Relaxed surfaces of UNi4Pt (F-43m)

Miller indices refer to the conventional cell with roughly a = 6.8 Å. A slab's termination, or an adsorbate's site, needn't be the most stable one. Unless it was free, the lattice is the bulk crystal's, which may come from another functional.

A (111) slab (12 Ni, 3 Pt and 3 U atoms, net moment 0.1 μB), relaxed in r2SCAN with the first 6 atoms held:
18
Lattice="4.8181 0 0 -2.409 4.1726 0 0 0 25.7483" pbc="T T F"
Pt 0 0 11.644
Ni 2.409 1.391 12.131
U 0 2.782 12.627
Ni 1.201 0.693 14.104
Ni 3.618 0.693 14.104
Ni 2.409 2.786 14.104
Pt 2.409 1.391 7.937
Ni 0 2.782 8.178
U 0 0 8.599
Ni -1.201 2.088 10.188
Ni 1.201 2.088 10.188
Ni 0 4.168 10.188
Pt 0 2.782 15.529
Ni 0 0 16.062
U 2.409 1.391 16.602
Ni 0 1.393 17.981
Ni -1.202 3.476 17.981
Ni 1.202 3.476 17.981

A (110) slab (20 Ni, 5 Pt and 5 U atoms, net moment 0.5 μB), relaxed in r2SCAN:
30
Lattice="4.8181 0 0 0 6.8138 0 0 0 27.4572" pbc="T T F"
Ni 0 2.285 7.955
Ni 1.223 4.237 8.95
Ni 3.595 4.237 8.95
U 0 6.785 8.851
Pt 2.409 1.794 8.98
Ni 2.409 6.037 10.013
Ni 0 2.601 10.195
Ni 1.213 0.858 11.323
Ni 3.606 0.858 11.323
U 2.409 3.441 11.334
Pt 0 5.173 11.267
Ni 0 2.563 12.549
Ni 2.409 5.967 12.506
U 0 0.002 13.729
Pt 2.409 1.695 13.729
Ni 1.196 4.276 13.729
Ni 3.622 4.276 13.729
Ni 0 2.563 14.908
Ni 2.409 5.967 14.951
Ni 1.213 0.858 16.134
Ni 3.606 0.858 16.134
U 2.409 3.441 16.123
Pt 0 5.173 16.19
Ni 0 2.601 17.262
Ni 2.409 6.037 17.444
Pt 2.409 1.794 18.477
Ni 1.223 4.237 18.507
Ni 3.595 4.237 18.507
U 0 6.785 18.606
Ni 0 2.285 19.502

A (100) slab (32 Ni, 8 Pt and 8 U atoms, net moment 0.3 μB), relaxed in r2SCAN:
48
Lattice="6.8138 0 0 0 6.8138 0 0 0 29.0476" pbc="T T F"
Pt 5.11 1.703 7.989
Ni 2.652 0.981 8.619
Ni 0.754 2.426 8.619
Ni 5.833 4.161 8.619
Ni 4.388 6.059 8.619
U 3.366 3.448 9.339
U 0.041 6.773 9.339
Ni 0.852 4.259 10.205
Ni 2.555 5.962 10.205
Ni 4.244 0.837 10.368
Ni 5.977 2.57 10.368
Pt 1.703 1.703 11.107
Pt 5.11 5.11 11.107
Ni 2.557 4.257 11.93
Ni 0.85 5.964 11.93
Ni 5.971 0.843 12.013
Ni 4.25 2.564 12.013
U 3.409 0.002 12.824
U 6.811 3.405 12.824
Ni 0.873 0.828 13.665
Ni 2.534 2.579 13.665
Ni 4.235 4.28 13.665
Ni 5.986 5.941 13.665
Pt 5.11 1.703 14.543
Pt 1.703 5.11 14.505
Ni 2.579 0.873 15.382
Ni 0.828 2.534 15.382
Ni 5.941 4.235 15.382
Ni 4.28 5.986 15.382
U 3.405 3.409 16.224
U 0.002 6.811 16.224
Ni 0.843 4.25 17.035
Ni 2.564 5.971 17.035
Ni 4.257 0.85 17.118
Ni 5.964 2.557 17.118
Pt 1.703 1.703 17.941
Pt 5.11 5.11 17.941
Ni 2.57 4.244 18.68
Ni 0.837 5.977 18.68
Ni 5.962 0.852 18.842
Ni 4.259 2.555 18.842
U 3.448 0.041 19.708
U 6.773 3.366 19.708
Ni 0.981 0.754 20.428
Ni 2.426 2.652 20.428
Ni 4.161 4.388 20.428
Ni 6.059 5.833 20.428
Pt 1.703 5.11 21.058

A (311) slab (20 Ni, 5 Pt and 5 U atoms, net moment 0.5 μB), relaxed in r2SCAN with the first 11 atoms held:
30
Lattice="4.8181 0 0 -2.409 7.9899 0 0 0 24.9226" pbc="T T F"
Ni 1.209 2.541 10.795
Ni 3.61 2.541 10.795
Ni 0 6.535 10.788
Pt 2.409 5.084 11.049
Ni 2.409 0.731 11.819
U 0 4.358 12.59
Ni 2.409 2.903 12.843
Ni -1.209 6.899 12.85
Ni 1.209 6.899 12.85
Pt 0 1.453 13.104
Ni 2.409 5.089 13.873
Ni 0 0.055 7.915
U 2.409 3.596 8.457
Ni 0 2.18 8.757
Ni -1.212 6.231 8.772
Ni 1.212 6.231 8.772
Pt 2.409 0.735 8.947
Ni 0 4.375 9.705
U 2.409 7.984 10.528
U 2.409 0.703 14.61
Ni 1.192 3.278 14.875
Ni 3.626 3.278 14.875
Ni 2.409 7.228 14.907
Pt 0 5.774 15.314
Ni 0 1.452 15.939
U 2.409 5.047 16.772
Ni 0 3.579 16.915
Ni -1.162 7.663 16.877
Ni 1.162 7.663 16.877
Pt 2.409 2.121 16.989

A (331) slab (28 Ni, 7 Pt and 7 U atoms, net moment 0.6 μB), relaxed in r2SCAN with the first 14 atoms held:
42
Lattice="4.8181 0 0 2.409 10.5008 0 0 0 25.7768" pbc="T T F"
Ni 4.818 3.32 11.035
U 4.818 7.737 11.227
Ni 2.409 0.002 11.809
Ni 3.618 5.248 11.814
Ni 6.019 5.248 11.814
Pt 2.409 2.763 12.4
Ni 2.409 7.188 12.598
U 4.818 1.105 12.79
Ni 4.818 3.871 13.372
Ni 3.61 9.116 13.377
Ni 6.027 9.116 13.377
Pt 4.818 6.632 13.963
Ni 2.409 0.556 14.161
U 2.409 4.974 14.354
Pt 2.409 1.6 7.971
Ni 2.409 5.901 8.125
U 2.409 10.45 8.075
Ni 4.818 2.745 8.653
Ni 3.634 7.947 8.724
Ni 6.002 7.947 8.724
Pt 4.818 5.55 9.229
Ni 4.818 9.914 9.433
U 2.409 3.867 9.638
Ni 1.198 1.369 10.292
Ni 3.62 1.369 10.292
Ni 2.409 6.66 10.289
Pt 2.409 9.408 10.841
Ni 1.213 2.495 14.916
Ni 3.605 2.495 14.916
Ni 2.409 7.711 14.954
Pt 4.818 0.063 15.491
Ni 4.818 4.446 15.662
U 4.818 8.8 15.977
Ni 2.409 1.195 16.516
Ni 3.595 6.315 16.56
Ni 6.041 6.315 16.56
Pt 2.409 3.905 17.014
Ni 2.409 8.34 17.243
U 4.818 2.196 17.518
Ni 4.818 4.625 17.928
Ni 3.62 10.293 17.953
Ni 6.016 10.293 17.953

A (211) slab (32 Ni, 8 Pt and 8 U atoms, net moment 0.8 μB), relaxed in r2SCAN with the first 18 atoms held:
48
Lattice="4.8181 0 0 0 11.8018 0 0 0 25.8584" pbc="T T F"
Ni 1.201 10.325 11.194
Ni 3.618 10.325 11.194
Pt 0 0.983 11.887
Ni 2.409 2.457 11.883
U 0 3.934 11.887
Ni 0 8.365 11.887
Ni 1.209 6.391 12.585
Ni 3.61 6.391 12.585
U 2.409 0 13.278
Ni 2.409 4.431 13.278
Pt 2.409 8.851 13.278
Ni 0 10.325 13.273
Ni 1.201 2.457 13.976
Ni 3.618 2.457 13.976
Ni 0 0.497 14.669
Pt 0 4.917 14.669
Ni 2.409 6.391 14.664
U 0 7.868 14.669
U 2.409 4.014 7.697
Ni 0 2.377 7.759
Ni 2.409 8.383 7.946
Pt 2.409 1.176 7.95
Ni 1.211 6.433 8.437
Ni 3.607 6.433 8.437
Ni 0 4.447 9.01
U 0 11.716 9.01
Pt 0 8.826 9.077
Ni 2.409 10.388 9.083
Ni 1.195 2.517 9.849
Ni 3.623 2.517 9.849
Ni 2.409 0.513 10.522
Pt 2.409 4.911 10.512
Ni 0 6.36 10.49
U 2.409 7.862 10.494
Ni 1.216 10.333 15.331
Ni 3.602 10.333 15.331
Ni 0 2.434 16.032
Pt 2.409 0.895 16.146
U 2.409 3.981 16.124
Ni 2.409 8.349 16.106
Ni 1.178 6.417 16.755
Ni 3.641 6.417 16.755
Pt 0 8.86 17.243
Ni 0 4.392 17.392
Ni 2.409 10.302 17.395
U 0 11.742 17.504
Ni 1.221 2.403 18.026
Ni 3.597 2.403 18.026

A (210) slab (56 Ni, 14 Pt and 14 U atoms, net moment 2.6 μB), relaxed in r2SCAN with the first 34 atoms held:
84
Lattice="8.3452 0 0 -2.7817 12.4402 0 0 0 26.0853" pbc="T T F"
Ni 2.089 1.868 11.142
Ni 6.261 1.862 11.137
Ni 0.698 8.082 11.137
Ni 4.87 8.088 11.142
Pt 4.173 0 11.519
Pt -1.391 6.22 11.519
Ni 4.168 2.798 11.901
Ni 1.391 5.912 11.896
Ni -1.395 9.018 11.901
Ni 4.173 12.132 11.896
U 4.173 5.598 12.281
U -1.391 11.818 12.281
Ni 2.089 3.728 12.66
Ni 6.261 3.734 12.666
Ni 4.87 9.948 12.66
Ni 0.698 9.954 12.666
Pt 0 1.866 13.043
Pt 2.782 8.086 13.043
Ni 2.782 1.558 13.42
Ni -0.005 4.664 13.425
Ni 5.563 7.778 13.42
Ni 2.777 10.884 13.425
U 5.563 1.244 13.804
U 0 7.464 13.804
Ni 2.089 5.6 14.189
Ni 6.261 5.594 14.184
Ni 0.698 11.814 14.184
Ni 4.87 11.82 14.189
Pt 4.173 3.732 14.566
Pt -1.391 9.952 14.566
Ni 1.386 0.31 14.948
Ni 6.954 3.424 14.943
Ni 4.168 6.53 14.948
Ni 1.391 9.644 14.943
U 8.317 0.077 7.797
Ni -0.67 10.377 8.242
Ni 3.513 10.591 8.228
Ni 4.839 4.097 8.271
Ni 0.685 4.299 8.286
Pt 7.017 2.573 8.59
Pt 1.505 8.838 8.666
Ni 1.363 2.187 8.869
Ni 6.95 5.218 8.9
Ni 4.124 8.455 8.922
Ni 1.412 11.468 8.881
U -1.377 8.022 9.138
U 4.149 1.829 9.161
Ni 2.092 -0.001 9.558
Ni 6.235 0.091 9.555
Ni 4.849 6.207 9.595
Ni 0.692 6.267 9.564
Pt 2.792 4.351 9.907
Pt 5.591 10.519 9.914
Ni 2.772 7.112 10.333
Ni 0 0.91 10.405
Ni 5.545 4.074 10.44
Ni -0.009 10.31 10.44
U 0.027 3.759 10.79
U 2.8 9.969 10.798
U 1.394 3.133 15.283
U 4.173 9.369 15.298
Ni 3.525 1.264 15.643
Ni 6.288 7.476 15.648
Ni 2.066 7.451 15.682
Ni 7.631 1.206 15.754
Pt -0.046 5.579 16.162
Pt 2.761 11.829 16.181
Ni 5.582 2.16 16.497
Ni 2.86 5.328 16.528
Ni -0.02 8.393 16.525
Ni 5.604 11.534 16.517
U -0.037 11.168 16.918
U 5.533 4.922 16.952
Ni -0.597 3.111 17.161
Ni 3.447 3.092 17.191
Ni 2.095 9.32 17.218
Ni 6.196 9.285 17.205
Pt 1.426 1.427 17.426
Pt 4.183 7.564 17.489
Ni 3.998 0.761 17.809
Ni -1.555 7.002 17.846
Ni 4.123 10.223 17.793
Ni 1.396 4.083 17.87
U 1.464 6.874 18.293
